Relaxed point defects in GaIn15O24 (R-3)

Each is one defect in a periodic cell, named by the atoms that it adds and removes. Nearby atoms may have rearranged, and its site needn't be the most stable one. Unless it was free, the lattice is the bulk crystal's, which may come from another functional.

O in place of one In atom (Ga2In29O49, charge -5), loosely relaxed in r2SCAN:
80
Lattice="-7.133 -4.1182 5.8484 0 8.2365 5.8484 -7.133 4.1182 -5.8484" pbc="T T T"
In -5.17 4.969 -2.734
In -8.825 5.414 -2.707
O -6.855 6.148 -2.716
O -5.548 2.78 -2.446
O -9.006 3.298 -2.434
O -7.558 8.771 -1.075
O -3.304 2.233 -0.816
O -10.635 1.721 -0.734
O -5.011 4.731 -0.638
O -8.804 5.32 -0.575
O -7.413 2.005 -0.536
In -5.392 2.776 -0.201
In -9.087 3.274 -0.211
In -12.472 2.743 -0.143
In -5.773 9.285 -0.092
In -10.605 6.162 0.001
In -1.552 2.903 0.195
In -8.837 9.528 0.313
O -4.701 7.596 0.499
O -5.178 0.725 0.649
O -11.021 4.078 0.656
O -12.729 0.906 0.961
O -1.646 0.895 0.999
O -7.242 10.86 1.026
O -6.938 8.439 1.551
O -8.621 3.136 1.883
O -5.563 3.204 1.894
O -7.136 5.704 1.978
O -3.522 5.776 2.137
O -7.464 0.067 2.193
O -10.366 6.385 2.164
O -10.399 -0.024 2.277
O -1.993 3.364 2.263
In -5.48 6.985 2.382
O -9.256 8.962 2.444
In -5.608 1.184 2.732
In -10.386 4.263 2.739
In -2.061 7.281 2.709
In -12.466 6.889 2.764
In -14.228 4.09 2.888
Ga -7.094 4.101 2.937
In -3.628 10.245 2.882
In -3.589 -2.017 2.954
In -8.483 7.014 2.976
In -7.34 9.971 3.02
In -8.933 1.327 3.055
In -3.854 3.959 3.135
O -12.262 4.87 3.507
O -3.94 8.179 3.48
O -5.244 -0.765 3.574
O -10.731 2.369 3.588
O -3.848 1.825 3.675
O -7.081 2.307 3.915
O -8.712 4.892 3.961
O -5.586 4.918 3.99
O -6.739 7.885 3.95
O -7.198 -2.343 4.828
O -12.758 7.373 4.803
O -1.574 7.4 4.763
O -8.993 0.701 5.151
O -9.138 7.415 5.218
O -3.219 4.126 5.273
In -3.313 8.355 5.6
In -10.667 1.952 5.768
Ga -0.06 8.261 5.805
In -7.185 8.161 5.911
In -7.325 1.932 5.998
In -5.106 4.979 6.024
In -9.001 5.372 5.998
In -11.03 8.046 5.985
O -8.955 3.281 6.335
O -5.433 2.821 6.369
O -6.906 6.059 6.424
O -6.807 -0.124 6.549
O -11.047 5.994 6.592
O -3.632 6.514 6.615
O -7.373 2.102 8.172
O -8.817 5.338 8.229
O -5.248 4.881 8.265
In -6.925 6.222 8.6

O in place of one In atom (Ga2In29O49, charge +2, atomic moments summing to 2.6 μB), loosely relaxed in r2SCAN:
80
Lattice="-7.133 -4.1182 5.8484 0 8.2365 5.8484 -7.133 4.1182 -5.8484" pbc="T T T"
In -3.556 2.088 -2.886
In -5.267 4.91 -2.818
O -5.546 2.825 -2.386
O -9.051 3.298 -2.407
O -6.895 6.164 -2.441
O -10.662 1.697 -0.752
O -3.315 2.316 -0.756
O -7.382 8.407 -0.814
O -5.176 4.956 -0.611
O -7.46 2.113 -0.453
O -8.748 5.397 -0.549
In -3.303 0.162 -0.169
In -5.382 2.844 -0.169
In -9.217 3.292 -0.157
In -6.876 6.315 -0.193
In -7.151 0.004 0.012
In -5.653 9.456 -0.011
In -3.559 6.16 0.114
O -11.055 4.151 0.488
O -5.196 0.787 0.62
O -5.182 7.497 0.649
O -12.797 0.855 0.949
O -1.574 0.847 0.998
O -7.152 10.574 1.066
O -8.515 3.196 1.906
O -5.565 3.306 1.894
O -7.113 5.899 1.886
O -7.496 0.129 2.154
O -2.002 3.337 2.232
O -3.466 5.841 2.218
O -10.452 6.598 2.156
O -9.115 8.869 2.28
O -10.452 0.166 2.359
In -6.905 -1.914 2.742
In -5.623 1.187 2.721
In -5.33 6.905 2.78
Ga -7.044 4.14 2.936
In -0.12 4.083 2.876
In -1.808 1.271 3.07
In -8.88 1.406 3.087
In -3.846 3.953 3.111
In -8.573 6.935 3.137
In -7.432 10.136 3.144
O -10.972 4.022 3.156
O -5.227 -0.75 3.533
O -3.837 1.83 3.646
O -10.932 2.718 3.636
O -12.145 4.65 3.551
O -3.866 8.234 3.578
O -6.813 8.128 3.703
O -7.047 2.338 3.926
O -5.573 5.057 3.94
O -8.484 4.939 3.969
O -7.186 -2.36 4.821
O -12.709 7.245 4.81
O -1.496 7.308 4.841
O -9.117 0.83 5.148
O -3.231 4.115 5.209
O -9.104 7.421 5.213
In -5.373 -1.345 5.643
In -3.586 2.041 5.807
Ga -0.049 8.235 5.841
In -8.656 -1.189 5.981
In -7.355 1.951 5.993
In -5.114 5.021 6.019
In -8.895 5.401 6.034
In -1.788 5.454 6.013
In -10.981 8.076 6.017
O -5.504 2.892 6.379
O -9.014 3.321 6.405
O -6.864 6.163 6.37
O -6.853 -0.115 6.575
O -3.615 6.517 6.609
O -10.968 5.996 6.675
O -7.345 2.038 8.281
O -5.253 4.931 8.257
O -8.772 5.385 8.255
In -5.403 2.883 8.577
In -9.115 3.255 8.63
In -3.588 6.171 8.775

O in place of one In atom (Ga2In29O49, charge -2, atomic moments summing to 0.9 μB), loosely relaxed in r2SCAN:
80
Lattice="-7.133 -4.1182 5.8484 0 8.2365 5.8484 -7.133 4.1182 -5.8484" pbc="T T T"
In -7.387 1.922 -2.722
O -5.5 2.864 -2.409
O -9.048 3.334 -2.393
O -6.883 6.152 -2.429
O -10.651 1.647 -0.79
O -3.304 2.285 -0.753
O -7.38 8.407 -0.803
O -7.421 2.07 -0.558
O -5.277 4.885 -0.501
O -8.741 5.416 -0.543
In -3.294 0.158 -0.179
In -12.476 2.761 -0.215
In -5.405 2.813 -0.163
In -6.879 6.297 -0.18
In -9.171 3.274 -0.105
In -7.174 0.004 0.003
In -3.576 6.172 -0.017
In -5.634 9.426 -0.018
In -10.696 6.149 0.058
O -11.035 4.117 0.333
O -5.191 0.766 0.625
O -5.22 7.476 0.705
O -1.557 0.842 1.004
O -12.77 0.874 0.98
O -7.101 10.611 1.034
O -8.429 3.118 1.829
O -5.543 3.269 1.912
O -7.147 5.885 1.877
O -10.461 6.697 2.086
O -7.508 0.146 2.171
O -3.48 5.824 2.161
O -10.388 0.037 2.274
O -1.987 3.327 2.256
O -9.006 9.008 2.289
In -6.902 -1.899 2.728
In -5.66 1.206 2.751
In -5.362 6.859 2.777
In -10.672 -2.031 2.945
Ga -7.17 4.12 2.905
In -0.094 4.089 2.884
O -12.276 4.731 2.95
In -10.687 10.276 2.928
In -12.245 0.902 3.092
In -1.804 1.282 3.107
In -8.968 1.507 3.071
In -3.857 3.949 3.109
In -8.681 6.925 3.092
O -5.222 -0.757 3.503
O -3.868 8.217 3.565
O -3.846 1.84 3.672
O -10.818 2.34 3.745
O -6.814 8.087 3.694
O -5.556 5.043 3.932
O -7.069 2.342 3.955
O -8.411 5.026 4.015
O -11.512 4.605 4.096
O -7.17 -2.382 4.813
O -12.706 7.254 4.795
O -1.503 7.308 4.835
O -9.052 0.743 5.203
O -3.212 4.143 5.197
O -9.111 7.45 5.227
Ga -0.004 8.225 5.836
In -8.634 -1.202 5.99
In -7.379 1.925 6.003
In -5.114 5.008 6.008
In -8.882 5.391 5.984
In -1.773 5.458 6.037
In -10.986 8.05 6.023
O -5.538 2.905 6.332
O -9.032 3.315 6.395
O -6.841 6.184 6.384
O -6.832 -0.146 6.579
O -3.616 6.526 6.604
O -10.958 5.949 6.667
O -5.255 4.938 8.247
O -8.757 5.365 8.248
O -7.373 2.07 8.259
In -5.31 2.855 8.534
In -9.135 3.231 8.596

O in place of one In atom (Ga2In29O49, charge -4, atomic moments summing to 0.9 μB), loosely relaxed in r2SCAN:
80
Lattice="-7.133 -4.1182 5.8484 0 8.2365 5.8484 -7.133 4.1182 -5.8484" pbc="T T T"
In -10.699 2.08 -2.905
In -5.165 4.973 -2.729
In -8.823 5.423 -2.7
O -6.851 6.145 -2.726
O -5.537 2.778 -2.447
O -9.002 3.3 -2.439
O -7.522 8.715 -1.035
O -10.622 1.716 -0.751
O -3.294 2.232 -0.811
O -5.031 4.743 -0.628
O -8.809 5.326 -0.571
O -7.411 2.035 -0.525
In -12.473 2.74 -0.154
In -5.381 2.786 -0.191
In -9.094 3.287 -0.197
In -5.729 9.352 -0.15
In -3.579 6.101 -0.067
Ga -0.04 0.019 -0.024
In -10.619 6.161 -0.006
In -1.539 2.904 0.193
In -8.862 9.562 0.237
O -5.184 0.726 0.635
O -4.828 7.595 0.562
O -11.029 4.075 0.656
O -12.722 0.894 0.959
O -1.616 0.875 1.001
O -7.189 10.784 1.018
O -6.94 8.291 1.489
O -8.636 3.13 1.895
O -5.567 3.203 1.905
O -7.159 5.694 1.999
O -3.524 5.775 2.137
O -7.467 0.075 2.186
O -10.385 6.394 2.16
O -10.398 -0.024 2.282
O -1.988 3.359 2.263
O -9.154 8.971 2.384
In -5.461 6.895 2.492
In -5.614 1.176 2.734
In -10.397 4.257 2.734
In -12.477 6.897 2.746
In -2.06 7.286 2.718
In -14.229 4.083 2.891
Ga -7.108 4.081 2.934
In -3.617 10.241 2.888
In -8.522 6.976 3.001
In -7.36 10.05 3.049
In -8.938 1.324 3.077
In -3.854 3.944 3.123
O -12.265 4.882 3.511
O -3.935 8.165 3.503
O -5.23 -0.775 3.562
O -10.743 2.379 3.613
O -3.85 1.82 3.67
O -7.085 2.312 3.923
O -6.784 7.995 3.868
O -8.727 4.886 3.971
O -5.582 4.968 3.974
O -7.19 -2.353 4.825
O -12.745 7.375 4.798
O -1.56 7.372 4.783
O -9.017 0.712 5.172
O -9.123 7.42 5.203
O -3.23 4.128 5.251
In -3.302 8.366 5.617
In -7.182 8.188 5.889
In -7.352 1.93 6.003
In -5.106 4.981 6.017
In -8.978 5.378 6.007
In -11.01 8.054 5.994
O -9.004 3.285 6.346
O -5.454 2.83 6.36
O -6.893 6.089 6.402
O -6.806 -0.123 6.547
O -11.025 5.988 6.587
O -3.622 6.513 6.614
O -7.385 2.096 8.183
O -8.801 5.335 8.233
O -5.229 4.886 8.253
In -6.912 6.237 8.597

Ga in place of one O atom (Ga3In30O47, charge +3), loosely relaxed in r2SCAN:
80
Lattice="-7.133 -4.1182 5.8484 0 8.2365 5.8484 -7.133 4.1182 -5.8484" pbc="T T T"
O -8.993 3.353 -2.49
O -5.475 2.847 -2.402
O -6.868 6.199 -2.394
O -7.412 8.41 -0.759
O -10.596 1.732 -0.727
O -3.263 2.255 -0.735
O -7.426 2.097 -0.532
O -5.234 4.908 -0.549
O -8.769 5.397 -0.477
In -12.468 2.808 -0.163
In -5.385 2.851 -0.16
In -6.858 6.294 -0.16
In -9.127 3.257 -0.128
In -7.185 0.01 0.032
O -5.235 0.772 0.608
O -10.996 4.112 0.636
O -5.204 7.485 0.614
O -12.751 0.919 0.949
O -7.309 10.848 1.09
Ga -1.688 -0.325 1.483
O -8.629 3.206 1.918
O -5.587 3.26 1.908
O -7.169 5.872 1.898
O -7.469 0.129 2.184
O -1.967 3.352 2.235
O -3.499 5.832 2.153
O -10.419 6.421 2.166
O -10.393 0.047 2.285
O -8.994 8.975 2.3
In -6.895 -1.906 2.739
In -10.39 4.279 2.746
In -5.367 6.844 2.7
In -5.633 1.191 2.76
In -10.664 -2.006 2.888
Ga -7.138 4.104 2.921
In -10.71 10.174 3.021
In -12.27 0.892 3.074
In -8.917 1.383 3.096
In -3.892 3.988 3.076
In -8.613 7.011 3.105
In -7.282 10.055 3.172
In -1.806 1.501 3.275
O -3.904 8.239 3.417
O -12.295 4.881 3.506
O -5.206 -0.778 3.571
O -3.868 1.896 3.741
O -10.778 2.415 3.665
O -6.765 8.061 3.726
O -7.087 2.357 3.933
O -8.671 4.964 3.935
O -5.639 5.035 3.924
O -12.645 7.339 4.785
O -7.233 -2.339 4.869
O -1.515 7.46 4.856
O -9.075 0.773 5.187
O -3.316 4.213 5.247
O -9.084 7.463 5.21
In -3.526 8.41 5.431
In -12.665 5.259 5.582
In -10.7 2.066 5.823
In -3.596 2.066 5.891
In -8.654 -1.11 5.992
In -7.402 1.953 5.997
In -5.226 4.925 5.991
In -8.892 5.417 6.006
In -1.769 5.383 5.998
In -10.928 8.089 6.049
O -5.527 2.842 6.365
O -9.04 3.341 6.359
O -6.843 6.172 6.375
O -6.815 -0.104 6.582
O -10.984 5.969 6.592
O -3.272 6.785 6.806
O -5.216 4.906 8.202
O -8.752 5.394 8.233
O -7.404 2.095 8.259
In -5.35 2.794 8.543
In -9.133 3.254 8.559
In -7.105 0.026 8.731
Ga -6.922 4.148 11.421

Ga in place of one O atom (Ga3In30O47, charge +5), loosely relaxed in r2SCAN:
80
Lattice="-7.133 -4.1182 5.8484 0 8.2365 5.8484 -7.133 4.1182 -5.8484" pbc="T T T"
In -3.628 2.114 -2.921
In -7.438 2.042 -2.78
In -5.176 5.018 -2.763
O -6.909 6.219 -2.473
O -5.563 2.915 -2.421
O -9.106 3.387 -2.382
O -10.65 1.66 -0.776
O -3.331 2.36 -0.788
O -7.546 8.415 -0.82
O -7.493 2.134 -0.474
O -5.332 4.95 -0.53
O -8.759 5.414 -0.507
In -5.409 2.864 -0.269
In -3.293 0.217 -0.243
In -9.192 3.273 -0.17
In -6.904 6.384 -0.242
In -5.71 9.479 -0.209
In -12.535 2.486 -0.137
In -3.724 6.241 -0.016
In -10.183 6.66 0.284
O -5.231 0.79 0.439
O -11.073 4.072 0.558
O -5.312 7.548 0.633
O -12.819 0.798 1.032
O -1.601 0.876 0.98
O -7.141 10.635 0.995
O -5.605 3.239 1.864
O -7.265 5.942 1.962
O -7.475 0.207 2.139
O -3.558 5.89 2.131
O -8.638 3.39 2.188
O -1.999 3.371 2.241
O -9.141 9.043 2.204
O -10.388 0.065 2.274
In -5.577 1.163 2.437
O -10.303 6.298 2.369
In -10.656 4.219 2.645
Ga -6.987 4.182 2.717
In -5.384 6.966 2.744
In -2.079 7.397 2.73
In -6.939 -1.879 2.765
In -3.613 -2.002 2.905
In -1.79 1.329 3.055
In -3.859 4.007 3.07
In -8.595 7.23 3.076
In -8.933 1.375 3.165
O -12.456 4.961 3.454
O -3.91 8.265 3.526
O -5.263 -0.602 3.678
O -3.944 1.883 3.726
O -10.825 2.43 3.66
O -6.823 8.237 3.659
O -5.708 5.021 3.901
O -7.042 2.22 4.295
O -7.215 -2.348 4.823
O -12.769 7.406 4.789
O -1.515 7.367 4.759
O -3.249 4.342 5.123
O -9.118 7.32 5.117
In -5.377 1.146 5.222
O -9.168 0.837 5.315
Ga -0.072 8.231 5.829
In -7.206 8.272 5.795
In -8.676 -1.168 5.984
Ga -7.876 2.035 6.031
In -5.158 5.094 5.997
In -1.796 5.633 5.987
In -11.012 8.031 6.01
O -9.14 3.455 6.124
In -8.959 5.503 6.18
O -6.762 -0.019 6.432
O -5.169 2.866 6.435
O -6.923 6.199 6.352
O -11.039 5.968 6.615
O -3.691 6.624 6.605
O -7.514 2.155 7.907
O -5.292 4.986 8.228
O -8.799 5.394 8.286
In -5.445 2.89 8.576
In -7.226 0.064 8.698

Ga in place of one O atom (Ga3In30O47, charge -1), loosely relaxed in r2SCAN:
80
Lattice="-7.133 -4.1182 5.8484 0 8.2365 5.8484 -7.133 4.1182 -5.8484" pbc="T T T"
In -7.196 8.295 -2.789
O -5.475 2.889 -2.412
O -8.998 3.328 -2.433
O -6.885 6.162 -2.365
O -10.461 1.559 -0.893
O -3.251 2.315 -0.748
O -7.509 8.289 -0.669
O -7.355 2.068 -0.555
O -5.237 4.893 -0.516
O -8.799 5.285 -0.484
In -3.267 0.193 -0.18
In -5.336 2.817 -0.186
In -9.107 3.154 -0.221
In -6.895 6.246 -0.14
In -5.641 9.421 -0.089
In -7.116 0.007 -0.009
In -3.566 6.134 0.04
In -10.628 6.312 0.02
Ga -7.133 12.32 0.013
O -5.162 0.781 0.611
O -5.219 7.458 0.677
Ga -11.948 4.235 0.873
O -12.774 0.824 1.002
O -1.52 0.861 1.009
O -7.082 10.587 1.006
O -8.69 3.176 1.847
O -5.605 3.267 1.89
O -7.188 5.866 1.929
O -7.475 0.144 2.143
O -3.487 5.823 2.19
O -10.42 6.579 2.241
O -8.975 9.006 2.236
O -10.378 0.04 2.289
O -1.936 3.361 2.284
In -5.621 1.188 2.739
In -5.341 6.87 2.761
In -12.493 6.958 2.797
In -2.016 7.378 2.77
In -10.678 -2.034 2.946
Ga -7.137 4.11 2.903
In -10.422 4.304 2.872
In -12.252 0.932 3.074
In -1.768 1.295 3.095
In -8.91 1.364 3.109
In -3.866 3.938 3.06
In -8.611 7.062 3.12
In -7.326 10.178 3.081
O -5.165 -0.831 3.258
O -3.816 1.841 3.636
O -3.871 8.231 3.568
O -12.366 4.945 3.74
O -6.783 8.112 3.68
O -10.722 2.378 3.782
O -7.107 2.371 3.918
O -8.679 4.926 3.938
O -5.627 5.023 3.917
O -7.225 -2.368 4.762
O -1.495 7.334 4.848
O -12.705 7.449 4.848
O -8.979 0.73 5.248
O -3.248 4.169 5.166
O -9.057 7.423 5.232
In -5.299 -1.719 5.281
In -7.398 2.015 6.036
In -5.135 5.008 5.994
In -8.907 5.399 6.012
In -1.774 5.494 5.999
In -10.952 8.017 6.046
In -8.567 -1.186 6.055
O -6.871 6.156 6.316
O -5.533 2.909 6.374
O -9.061 3.334 6.387
O -3.621 6.525 6.524
O -10.964 5.928 6.64
O -6.757 0.027 6.802
O -5.231 4.9 8.219
O -8.769 5.377 8.229
O -7.407 2.143 8.309
In -6.908 6.3 8.491
In -3.492 6.136 8.645

Ga in place of one O atom (Ga3In30O47, charge -3), loosely relaxed in r2SCAN:
80
Lattice="-7.133 -4.1182 5.8484 0 8.2365 5.8484 -7.133 4.1182 -5.8484" pbc="T T T"
In -3.661 2.093 -2.795
In -5.181 4.985 -2.788
O -5.577 2.899 -2.362
O -9.038 3.309 -2.414
O -6.901 6.164 -2.403
O -10.646 1.696 -0.752
O -7.503 8.367 -0.774
O -3.364 2.263 -0.673
O -7.398 2.071 -0.53
O -5.257 4.943 -0.542
O -8.745 5.338 -0.532
In -3.297 0.135 -0.156
In -12.462 2.76 -0.15
In -5.386 2.854 -0.158
In -9.143 3.215 -0.191
In -6.926 6.318 -0.154
In -5.652 9.418 -0.164
In -7.092 0.027 0.006
In -10.62 6.19 0.003
In -11.06 -0.138 0.197
O -5.171 0.776 0.643
O -10.991 4.108 0.598
O -5.358 7.508 0.713
O -1.551 0.831 1.007
O -12.801 0.903 1.013
O -7.131 10.59 1.019
O -8.606 3.155 1.852
O -5.497 3.323 1.872
O -7.191 5.835 1.928
O -7.454 0.094 2.143
O -3.445 5.89 2.153
O -10.382 6.356 2.219
O -10.385 -0.037 2.269
O -1.944 3.346 2.252
O -9.057 8.929 2.302
In -5.56 1.173 2.709
In -10.427 4.233 2.701
In -6.826 -1.904 2.818
Ga -7.079 4.053 2.842
In -12.483 6.907 2.764
In -5.34 6.86 2.756
In -0.022 4.134 2.934
In -10.691 10.252 2.923
In -8.912 1.313 3.062
In -1.767 1.288 3.079
In -3.798 3.994 3.088
In -7.396 10.134 3.087
In -8.614 6.97 3.164
O -10.855 2.324 3.369
O -5.161 -0.745 3.584
O -12.31 4.868 3.578
O -3.905 8.219 3.596
O -3.793 1.842 3.669
O -6.806 8.084 3.705
O -6.979 2.266 3.772
O -8.626 4.786 3.885
O -5.612 5.016 3.928
O -12.748 7.377 4.833
O -7.11 -2.364 4.88
O -1.524 7.323 4.851
O -9.036 0.551 5.049
O -3.25 4.15 5.2
O -9.113 7.515 5.251
Ga -8.853 3.635 5.495
In -10.757 2.09 5.741
Ga -0.015 8.219 5.846
In -8.628 -1.233 6.001
In -7.25 1.849 5.963
In -5.179 4.949 6.023
In -1.801 5.471 6.034
O -5.371 2.798 6.408
In -8.989 5.773 6.449
O -6.792 6.253 6.455
O -6.766 -0.131 6.632
O -3.648 6.502 6.621
O -11.169 6.074 6.778
O -7.408 2.101 8.302
O -5.234 4.878 8.272
In -9.114 3.31 8.62
O -8.787 5.529 8.585

Ga in place of one O atom (Ga3In30O47, charge +4, atomic moments summing to 0.7 μB), loosely relaxed in r2SCAN:
80
Lattice="-7.133 -4.1182 5.8484 0 8.2365 5.8484 -7.133 4.1182 -5.8484" pbc="T T T"
In -3.624 2.114 -2.927
In -7.437 2.039 -2.78
In -5.177 5.019 -2.762
O -6.911 6.215 -2.469
O -5.56 2.914 -2.425
O -9.103 3.385 -2.38
O -10.654 1.666 -0.773
O -3.327 2.36 -0.791
O -7.547 8.413 -0.817
O -7.486 2.135 -0.482
O -5.332 4.947 -0.528
O -8.763 5.411 -0.51
In -5.408 2.863 -0.269
In -3.289 0.217 -0.246
In -9.19 3.272 -0.16
In -6.908 6.378 -0.234
In -5.708 9.477 -0.211
In -7.207 0.039 -0.053
In -12.537 2.491 -0.132
In -3.723 6.237 -0.013
In -10.179 6.669 0.289
O -5.226 0.789 0.438
O -11.08 4.075 0.564
O -5.314 7.545 0.637
O -12.822 0.799 1.032
O -1.597 0.875 0.978
O -7.14 10.636 0.993
O -5.608 3.239 1.864
O -7.27 5.934 1.963
O -7.474 0.209 2.138
O -3.558 5.889 2.132
O -8.646 3.379 2.17
O -1.998 3.37 2.237
O -9.137 9.041 2.207
O -10.391 0.065 2.274
In -5.575 1.163 2.437
O -10.321 6.311 2.374
In -10.651 4.223 2.654
Ga -6.998 4.171 2.735
In -5.386 6.96 2.747
In -2.077 7.401 2.723
In -6.939 -1.878 2.759
In -3.612 -2 2.907
In -0.094 4.179 2.852
In -1.794 1.327 3.057
In -3.86 4.005 3.066
In -8.599 7.222 3.083
In -8.935 1.375 3.163
O -12.459 4.957 3.462
O -3.908 8.266 3.525
O -5.264 -0.604 3.675
O -3.939 1.88 3.718
O -10.827 2.426 3.667
O -6.821 8.235 3.657
O -5.704 5.023 3.9
O -7.044 2.231 4.288
O -7.215 -2.35 4.819
O -12.77 7.409 4.788
O -1.513 7.368 4.755
O -3.249 4.347 5.116
O -9.119 7.346 5.128
In -5.371 1.148 5.22
O -9.16 0.837 5.314
Ga -0.068 8.231 5.824
In -8.672 -1.168 5.984
Ga -7.868 2.04 6.033
In -5.157 5.095 5.995
In -1.795 5.632 5.987
In -11.013 8.033 6.011
O -9.143 3.446 6.149
In -8.957 5.499 6.154
O -6.921 6.201 6.347
O -6.763 -0.024 6.439
O -5.182 2.872 6.427
O -11.038 5.965 6.61
O -3.686 6.625 6.606
O -7.509 2.153 7.914
O -5.291 4.988 8.227
O -8.8 5.399 8.272
In -5.443 2.89 8.575

In in place of one O atom (Ga2In31O47, charge +1), loosely relaxed in r2SCAN:
80
Lattice="-7.133 -4.1182 5.8484 0 8.2365 5.8484 -7.133 4.1182 -5.8484" pbc="T T T"
In -3.603 2.047 -2.874
In -7.397 1.951 -2.761
In -5.207 4.95 -2.767
O -5.518 2.834 -2.396
O -9.046 3.336 -2.401
O -6.87 6.164 -2.387
O -10.635 1.704 -0.763
O -3.302 2.32 -0.739
O -7.464 8.37 -0.723
O -5.373 4.827 -0.557
O -7.419 2.085 -0.518
O -8.763 5.368 -0.523
In -12.458 2.682 -0.195
In -5.399 2.758 -0.177
In -9.156 3.242 -0.193
In -6.93 6.334 -0.175
In -5.614 9.406 -0.165
In -3.271 0.162 -0.148
In -7.09 0.044 -0.021
In -10.625 6.227 0.008
Ga -7.134 12.324 0.012
In -1.498 2.856 0.209
In -3.74 5.796 0.162
O -11.048 4.126 0.584
O -5.171 7.423 0.634
O -5.16 0.769 0.65
O -1.547 0.82 1.027
O -12.779 0.878 1.013
O -7.075 10.576 1.017
O -8.664 3.212 1.905
O -5.597 3.265 1.917
O -7.182 5.93 1.898
O -7.438 0.127 2.174
O -3.441 5.855 2.23
O -10.425 6.423 2.178
O -10.446 0.043 2.32
O -1.982 3.349 2.3
O -9.072 9.005 2.291
In -10.502 4.305 2.637
In -5.601 1.183 2.733
In -6.865 -1.945 2.79
Ga -7.097 4.191 2.784
In -5.351 6.922 2.77
In -1.982 7.346 2.845
In -3.573 -2.046 2.916
In -8.925 1.293 2.997
In -0.06 4.122 2.996
In -1.784 1.293 3.101
In -8.644 7.095 3.087
In -3.854 3.948 3.152
O -12.345 4.891 3.538
O -5.221 -0.741 3.583
O -3.859 8.215 3.593
O -3.864 1.84 3.708
O -6.807 8.133 3.679
O -10.567 2.5 3.881
O -8.69 5.007 3.879
O -5.633 5.055 3.915
O -7.214 2.456 4.012
O -7.179 -2.385 4.839
O -12.732 7.368 4.828
O -1.487 7.301 4.862
In -8.893 3.344 5.163
O -3.245 4.171 5.218
O -9.099 7.567 5.21
O -8.955 0.786 5.286
In -6.968 1.566 6.034
In -5.122 5.035 6.01
In -11.04 8.094 6.015
In -1.781 5.487 6.058
In -8.91 5.733 6.185
O -5.429 2.877 6.371
O -6.844 6.227 6.4
O -3.637 6.537 6.61
O -6.752 -0.339 6.738
O -11 6.003 6.661
O -7.435 2.092 8.121
O -5.24 4.914 8.234
O -8.766 5.332 8.292
In -5.359 2.847 8.614

In in place of one O atom (Ga2In31O47, charge +3), loosely relaxed in r2SCAN:
80
Lattice="-7.133 -4.1182 5.8484 0 8.2365 5.8484 -7.133 4.1182 -5.8484" pbc="T T T"
In -8.958 5.659 -2.465
O -5.473 2.856 -2.398
O -9.013 3.374 -2.432
O -6.87 6.175 -2.389
O -7.416 8.372 -0.774
O -10.607 1.735 -0.725
O -3.279 2.21 -0.738
O -7.426 2.103 -0.536
O -5.225 4.907 -0.54
O -8.77 5.409 -0.405
In -12.467 2.813 -0.166
In -5.392 2.858 -0.153
In -6.843 6.294 -0.15
In -9.136 3.252 -0.118
In -7.212 0.023 0.038
In -8.897 9.476 0.139
In -10.909 -0.144 0.203
O -5.273 0.787 0.629
O -5.198 7.487 0.615
O -11.007 4.113 0.655
O -12.754 0.907 0.942
O -7.178 10.719 1.015
In -1.646 -0.168 1.365
O -8.632 3.209 1.927
O -5.592 3.263 1.919
O -7.167 5.874 1.907
O -7.483 0.135 2.193
O -3.493 5.826 2.157
O -10.413 6.426 2.179
O -10.391 0.055 2.288
O -1.969 3.346 2.258
O -9.001 9.005 2.297
In -6.89 -1.897 2.725
In -5.374 6.831 2.689
In -5.651 1.201 2.776
In -10.392 4.283 2.763
In -10.656 -1.998 2.883
Ga -7.14 4.11 2.937
In -10.714 10.2 3.01
In -12.265 0.89 3.077
In -8.921 1.389 3.11
In -3.896 3.987 3.088
In -8.609 7.022 3.106
In -7.28 10.068 3.159
O -3.909 8.239 3.361
O -12.3 4.881 3.522
O -5.202 -0.764 3.565
O -10.779 2.414 3.674
O -6.757 8.07 3.728
O -3.891 1.89 3.766
O -7.096 2.361 3.946
O -8.668 4.969 3.94
O -5.629 5.044 3.94
O -7.215 -2.335 4.844
O -12.57 7.344 4.751
O -1.506 7.444 4.869
O -9.078 0.757 5.198
O -3.296 4.172 5.233
O -9.082 7.466 5.199
In -3.67 8.354 5.375
In -12.688 5.276 5.616
In -10.695 2.066 5.83
In -3.618 2.069 5.915
In -8.67 -1.13 5.999
In -7.398 1.95 6.008
In -5.171 4.98 6.012
In -8.883 5.415 6.008
O -5.533 2.874 6.367
O -9.035 3.337 6.358
O -6.842 6.186 6.371
O -6.825 -0.117 6.585
O -10.968 5.971 6.592
O -3.43 6.675 6.686
O -5.224 4.911 8.225
O -8.746 5.386 8.238
O -7.401 2.091 8.269
In -5.342 2.791 8.531
In -9.128 3.249 8.551
In -7.097 0.015 8.736
Ga -6.845 4.144 11.331
